Relaxed structures: Fm-3m Co(111) on P63/mmc MnTe(10-12)

8 cells of Co(111) on 1 of MnTe(10-12), with [1-21] along [1-210]; the film is strained by −2.2% and −4.1% in the plane and +3.5% along its normal. The learned potential PET-MAD placed the film on the substrate, for up to three pairs of terminations. DFT then relaxed up to 6 Å on each side of the interface, with the rest of the substrate held and the rest of the film rigid, and the same atoms of each slab alone.

The interface (48 Co, 20 Mn and 20 Te atoms), relaxed in r2SCAN+rVV10:
88
Lattice="4.1127 0 0 0 9.6915 0 0 0 50.4" pbc="T T F"
Te 2.058 2.885 7.471
Mn 0.001 1.053 8.111
Te 2.057 8.469 8.235
Mn 2.054 5.636 8.276
Te 0.001 5.329 10.159
Mn 2.057 3.224 10.414
Mn 0.002 8.206 10.44
Te 0.002 1.311 10.977
Te 2.056 7.89 12.663
Mn 2.056 1.058 13.066
Mn 0 5.904 13.066
Te 2.056 3.917 13.468
Te 0 0.817 15.078
Mn 0 3.676 15.481
Mn 2.056 8.522 15.481
Te 0 6.535 15.883
Te 2.056 3.435 17.493
Mn 0 1.448 17.896
Mn 2.056 6.294 17.896
Te 2.056 9.153 18.298
Te 0 6.052 19.908
Mn 2.056 4.066 20.311
Mn 0 8.912 20.311
Te 0 2.079 20.713
Te 2.056 8.67 22.323
Mn 2.056 1.838 22.726
Mn 0 6.684 22.726
Te 2.056 4.697 23.128
Te 0 1.597 24.738
Mn 0 4.456 25.141
Mn 2.056 9.302 25.141
Te 0.013 7.301 25.637
Te 2.081 4.165 27.212
Mn 4.093 2.075 27.527
Mn 2.094 7.015 27.696
Te 2.037 0.133 28.108
Te 0.119 6.777 29.924
Mn 2.22 4.779 30.108
Te 0.076 2.778 30.285
Mn 4.013 9.598 30.256
Co 3.369 1.247 32.432
Co 3.324 6.101 32.449
Co 1.272 7.33 32.412
Co 1.321 0.032 32.464
Co 1.31 2.455 32.534
Co 3.335 3.699 32.546
Co 3.342 8.522 32.476
Co 1.289 4.897 32.567
Co 2.69 0.041 34.52
Co 0.626 1.248 34.515
Co 2.686 2.454 34.521
Co 0.622 3.669 34.542
Co 2.674 4.886 34.537
Co 0.608 6.102 34.51
Co 2.663 7.301 34.497
Co 0.624 8.513 34.509
Co 4.077 0.032 36.568
Co 2.021 1.24 36.582
Co 4.079 2.452 36.584
Co 2.027 3.67 36.588
Co 4.08 4.884 36.582
Co 2.022 6.095 36.576
Co 4.074 7.308 36.571
Co 2.021 8.517 36.569
Co 1.38 0.035 38.628
Co 3.437 1.246 38.628
Co 1.38 2.457 38.628
Co 3.437 3.669 38.628
Co 1.38 4.88 38.628
Co 3.437 6.092 38.628
Co 1.38 7.303 38.628
Co 3.437 8.515 38.628
Co 2.751 0.035 40.72
Co 0.695 1.246 40.72
Co 2.751 2.457 40.72
Co 0.695 3.669 40.72
Co 2.751 4.88 40.72
Co 0.695 6.092 40.72
Co 2.751 7.303 40.72
Co 0.695 8.515 40.72
Co 0.009 0.035 42.812
Co 2.066 1.246 42.812
Co 0.009 2.457 42.812
Co 2.066 3.669 42.812
Co 0.009 4.88 42.812
Co 2.066 6.092 42.812
Co 0.009 7.303 42.812
Co 2.066 8.515 42.812

The slab of P63/mmc MnTe(10-12) alone (20 Mn and 20 Te atoms), relaxed in r2SCAN+rVV10:
40
Lattice="4.1127 0 0 0 9.6915 0 0 0 38.4" pbc="T T F"
Te 2.058 2.885 7.546
Mn 0.001 1.053 8.187
Te 2.057 8.469 8.31
Mn 2.054 5.636 8.352
Te 0.001 5.329 10.235
Mn 2.057 3.224 10.49
Mn 0.002 8.206 10.516
Te 0.002 1.311 11.053
Te 2.056 7.89 12.739
Mn 2.056 1.058 13.142
Mn 0 5.904 13.142
Te 2.056 3.917 13.544
Te 0 0.817 15.154
Mn 0 3.676 15.557
Mn 2.056 8.522 15.557
Te 0 6.535 15.959
Te 2.056 3.435 17.569
Mn 0 1.448 17.972
Mn 2.056 6.294 17.972
Te 2.056 9.153 18.374
Te 0 6.052 19.984
Mn 2.056 4.066 20.387
Mn 0 8.912 20.387
Te 0 2.079 20.789
Te 2.056 8.67 22.399
Mn 2.056 1.838 22.802
Mn 0 6.684 22.802
Te 2.056 4.697 23.204
Te 0 1.597 24.814
Mn 0 4.456 25.217
Mn 2.056 9.302 25.217
Te 0 7.302 25.695
Te 2.056 4.197 27.227
Mn 4.112 2.293 27.803
Mn 2.056 6.991 27.841
Te 2.056 0.204 28.038
Mn 4.112 9.658 29.842
Te 4.112 6.785 29.939
Mn 2.055 4.553 30.003
Te 4.111 2.676 30.613

The strained slab of Fm-3m Co(111) alone (48 Co atoms), relaxed in r2SCAN+rVV10:
48
Lattice="4.1127 0 0 0 9.6915 0 0 0 24" pbc="T T F"
Co 1.284 0.026 6.917
Co 3.341 1.238 6.917
Co 1.284 2.449 6.917
Co 3.341 3.661 6.917
Co 1.284 4.872 6.917
Co 3.341 6.084 6.917
Co 1.284 7.295 6.917
Co 3.341 8.506 6.917
Co 2.658 0.026 8.919
Co 0.602 1.238 8.919
Co 2.658 2.449 8.919
Co 0.602 3.661 8.919
Co 2.658 4.872 8.919
Co 0.602 6.083 8.919
Co 2.658 7.295 8.919
Co 0.602 8.506 8.919
Co 4.039 0.026 10.987
Co 1.983 1.238 10.987
Co 4.039 2.449 10.987
Co 1.983 3.661 10.987
Co 4.039 4.872 10.987
Co 1.983 6.084 10.987
Co 4.039 7.295 10.987
Co 1.983 8.506 10.987
Co 1.317 0.026 13.046
Co 3.373 1.238 13.046
Co 1.317 2.449 13.046
Co 3.373 3.661 13.046
Co 1.317 4.872 13.046
Co 3.373 6.083 13.046
Co 1.317 7.295 13.046
Co 3.373 8.506 13.046
Co 2.688 0.026 15.138
Co 0.631 1.238 15.138
Co 2.688 2.449 15.138
Co 0.631 3.661 15.138
Co 2.688 4.872 15.138
Co 0.631 6.083 15.138
Co 2.688 7.295 15.138
Co 0.631 8.506 15.138
Co 4.059 0.026 17.23
Co 2.002 1.238 17.23
Co 4.059 2.449 17.23
Co 2.002 3.661 17.23
Co 4.059 4.872 17.23
Co 2.002 6.083 17.23
Co 4.059 7.295 17.23
Co 2.002 8.506 17.23
